Relaxed crystal structures

ScGeS (P4/nmm), relaxed in r2SCAN:
{"group": "P4/nmm", "origin": 2, "cell": {"a": 3.613, "c": 8.354}, "sites": [["Ge", "2a", 0.75, 0.25, 0], ["Sc", "2c", 0.25, 0.25, 0.2974], ["S", "2c", 0.25, 0.25, 0.6224]]}

Sc3GeS2 (I4/mmm), relaxed in r2SCAN:
{"group": "I4/mmm", "cell": {"a": 3.767, "c": 15.958}, "sites": [["Ge", "2a", 0, 0, 0], ["Sc", "2b", 0, 0, 0.5], ["Sc", "4e", 0, 0, 0.1656], ["S", "4e", 0, 0, 0.3301]]}

Sc5Ge2S3 (I4/mmm), relaxed in r2SCAN:
{"group": "I4/mmm", "cell": {"a": 3.782, "c": 26.701}, "sites": [["Sc", "2a", 0, 0, 0], ["Ge", "4e", 0, 0, 0.1005], ["Sc", "4e", 0, 0, 0.1988], ["S", "4e", 0, 0, 0.2976], ["Sc", "4e", 0, 0, 0.4003], ["S", "2b", 0, 0, 0.5]]}

Sc2GeS (P4/nmm), relaxed in r2SCAN:
{"group": "P4/nmm", "origin": 2, "cell": {"a": 3.803, "c": 10.763}, "sites": [["Ge", "2c", 0.25, 0.25, 0.1275], ["Sc", "2c", 0.25, 0.25, 0.3701], ["S", "2c", 0.25, 0.25, 0.6162], ["Sc", "2c", 0.25, 0.25, 0.8688]]}

Sc7Ge3S4 (I4/mmm), relaxed in r2SCAN:
{"group": "I4/mmm", "cell": {"a": 3.788, "c": 37.433}, "sites": [["Ge", "2a", 0, 0, 0], ["Sc", "4e", 0, 0, 0.0714], ["Ge", "4e", 0, 0, 0.1433], ["Sc", "4e", 0, 0, 0.2135], ["S", "4e", 0, 0, 0.2839], ["Sc", "4e", 0, 0, 0.357], ["S", "4e", 0, 0, 0.4282], ["Sc", "2b", 0, 0, 0.5]]}

Sc5Ge2S3 (C2/m), relaxed in r2SCAN:
{"group": "C2/m", "cell": {"a": 11.968, "b": 5.345, "c": 8.435, "beta": 134.98}, "sites": [["S", "2a", 0, 0, 0], ["Ge", "4i", 0.4006, 0, 0.2005], ["S", "4i", 0.7976, 0, 0.3999], ["Sc", "2b", 0, 0.5, 0], ["Sc", "4i", 0.9013, 0, 0.2005], ["Sc", "4i", 0.3017, 0, 0.402]]}

Sc5Ge2S3 (Cmmm), relaxed in r2SCAN:
{"group": "Cmmm", "cell": {"a": 3.755, "b": 25.707, "c": 3.792}, "sites": [["S", "2a", 0, 0, 0], ["Sc", "2c", 0.5, 0, 0.5], ["Sc", "4i", 0, 0.1049, 0], ["Ge", "4i", 0, 0.2127, 0], ["S", "4j", 0, 0.4011, 0.5], ["Sc", "4j", 0, 0.3028, 0.5]]}
